Relaxed crystal structures

Zn4TeSe3 (P-43m), relaxed in HSE06+D3:
{"group": "P-43m", "cell": {"a": 5.727}, "sites": [["Zn", "4e", 0.2591, 0.2591, 0.2591], ["Te", "1a", 0, 0, 0], ["Se", "3c", 0, 0.5, 0.5]]}

SrZn2P2 (P-3m1), relaxed in HSE06+D3:
{"group": "P-3m1", "cell": {"a": 4.033, "c": 6.971}, "sites": [["Sr", "1a", 0, 0, 0], ["Zn", "2d", "1/3", "2/3", 0.3711], ["P", "2d", "1/3", "2/3", 0.7282]]}

BaZnPF (P4/nmm), relaxed in HSE06+D3:
{"group": "P4/nmm", "origin": 2, "cell": {"a": 4.09, "c": 9.329}, "sites": [["Ba", "2c", 0.25, 0.25, 0.3297], ["Zn", "2a", 0.75, 0.25, 0], ["P", "2c", 0.25, 0.25, 0.8497], ["F", "2b", 0.75, 0.25, 0.5]]}

ZnInAsSe (R3m), relaxed in HSE06+D3:
{"group": "R3m", "cell": {"a": 4.145, "c": 20.136}, "sites": [["Zn", "3a", 0, 0, 0], ["In", "3a", 0, 0, 0.4977], ["As", "3a", 0, 0, 0.1201], ["Se", "3a", 0, 0, 0.6281]]}

ZnGaAsS (R3m), relaxed in HSE06+D3:
{"group": "R3m", "cell": {"a": 3.889, "c": 18.999}, "sites": [["Zn", "3a", 0, 0, 0], ["Ga", "3a", 0, 0, 0.4968], ["As", "3a", 0, 0, 0.8729], ["S", "3a", 0, 0, 0.3744]]}

CaZn2N2 (P-3m1), relaxed in HSE06+D3:
{"group": "P-3m1", "cell": {"a": 3.406, "c": 5.894}, "sites": [["Ca", "1a", 0, 0, 0], ["Zn", "2d", "1/3", "2/3", 0.361], ["N", "2d", "1/3", "2/3", 0.7402]]}

MgZn2N2 (P-3m1), relaxed in HSE06+D3:
{"group": "P-3m1", "cell": {"a": 3.287, "c": 5.606}, "sites": [["Mg", "1a", 0, 0, 0], ["Zn", "2d", "1/3", "2/3", 0.3476], ["N", "2d", "1/3", "2/3", 0.7663]]}

ZnGaAsS (Pmm2), relaxed in HSE06+D3:
{"group": "Pmm2", "cell": {"a": 3.926, "b": 3.909, "c": 5.425}, "sites": [["Zn", "1a", 0, 0, 0], ["S", "1b", 0, 0.5, 0.2533], ["Ga", "1d", 0.5, 0.5, 0.5053], ["As", "1c", 0.5, 0, 0.7523]]}
